Relaxed structures: Si0.46875Ge0.53125/Si0.90625Sn0.09375 on Si0.5Ge0.5(001)

Each layer is strained to the substrate's lattice, and an alloy is one quasirandom cell.

A superlattice of the two layers (Ge28Si65Sn3), relaxed in r2SCAN:
96
Lattice="7.8362 0 0 0 7.8362 0 0 0 33.1901" pbc="T T T"
Ge 3.956 0.009 0.633
Ge 3.909 3.917 0.644
Ge 0.007 3.928 0.682
Ge 7.797 7.834 0.672
Si 5.863 0.026 2.085
Si 1.971 3.926 2.051
Ge 5.863 3.897 2.106
Ge 1.971 7.831 2.057
Si 5.85 1.928 3.471
Ge 1.985 1.992 3.455
Ge 1.99 5.846 3.476
Ge 5.846 5.914 3.485
Si 3.94 1.958 4.851
Ge 7.812 1.958 4.86
Ge 0.001 5.878 4.903
Si 3.917 5.878 4.896
Si 3.892 0.014 6.209
Si 3.949 3.905 6.208
Si 0.026 0.014 6.265
Si 7.805 3.904 6.263
Si 1.974 0.032 7.595
Ge 5.862 0.027 7.599
Ge 1.974 3.887 7.594
Si 5.862 3.89 7.599
Si 1.989 1.93 8.987
Si 5.847 1.987 8.989
Ge 5.846 5.845 8.99
Ge 1.989 5.909 8.989
Ge 0.001 1.958 10.348
Si 3.917 1.958 10.346
Si 3.92 5.877 10.397
Ge 7.833 5.877 10.403
Ge 3.954 0.013 11.759
Ge 7.8 0.015 11.823
Ge 0.031 3.902 11.819
Ge 3.886 3.904 11.756
Ge 1.977 0.004 13.194
Si 5.857 0.03 13.218
Si 1.978 3.908 13.201
Ge 5.858 3.884 13.199
Si 5.844 1.939 14.597
Ge 1.993 1.982 14.617
Ge 1.993 5.847 14.604
Ge 5.845 5.895 14.589
Si 3.956 1.959 16.003
Ge 7.798 1.959 15.994
Si 3.929 5.869 16.016
Ge 7.828 5.868 16.015
Si 3.936 7.832 17.334
Si 7.821 0.002 17.38
Si 3.937 3.913 17.355
Si 7.82 3.907 17.401
Si 1.973 0.006 18.651
Si 1.972 3.903 18.696
Si 5.866 3.917 18.745
Si 5.866 7.827 18.732
Si 1.978 1.925 20.023
Si 1.966 5.901 19.986
Si 5.862 1.951 20.082
Si 5.87 5.874 20.099
Si 0.029 1.93 21.362
Si 3.891 1.931 21.428
Si 0.056 5.892 21.374
Si 3.861 5.891 21.392
Si 0.142 3.899 22.647
Si 3.772 3.927 22.702
Si 0.032 0.005 22.751
Si 3.892 7.809 22.803
Sn 5.898 3.999 24.07
Si 5.905 7.76 24.071
Si 1.937 0.017 24.178
Si 1.93 3.894 24.169
Si 1.846 5.876 25.473
Si 1.95 1.954 25.595
Si 6.009 6.003 25.576
Sn 5.867 1.851 25.707
Si 0.039 5.909 26.984
Sn 3.899 5.902 26.984
Si 0.14 1.949 27.099
Si 3.763 1.944 27.114
Si 0.03 3.946 28.369
Si 0.057 7.826 28.412
Si 3.866 0.092 28.525
Si 3.887 3.835 28.48
Si 5.902 0.026 29.749
Si 5.901 3.9 29.732
Si 1.933 3.935 29.803
Si 1.933 7.829 29.848
Si 1.925 1.97 31.147
Si 5.911 1.971 31.115
Si 5.881 5.873 31.074
Si 1.952 5.875 31.166
Si 3.925 1.969 32.428
Si 3.94 5.876 32.448
Si 7.828 1.969 32.496
Si 7.81 5.875 32.467
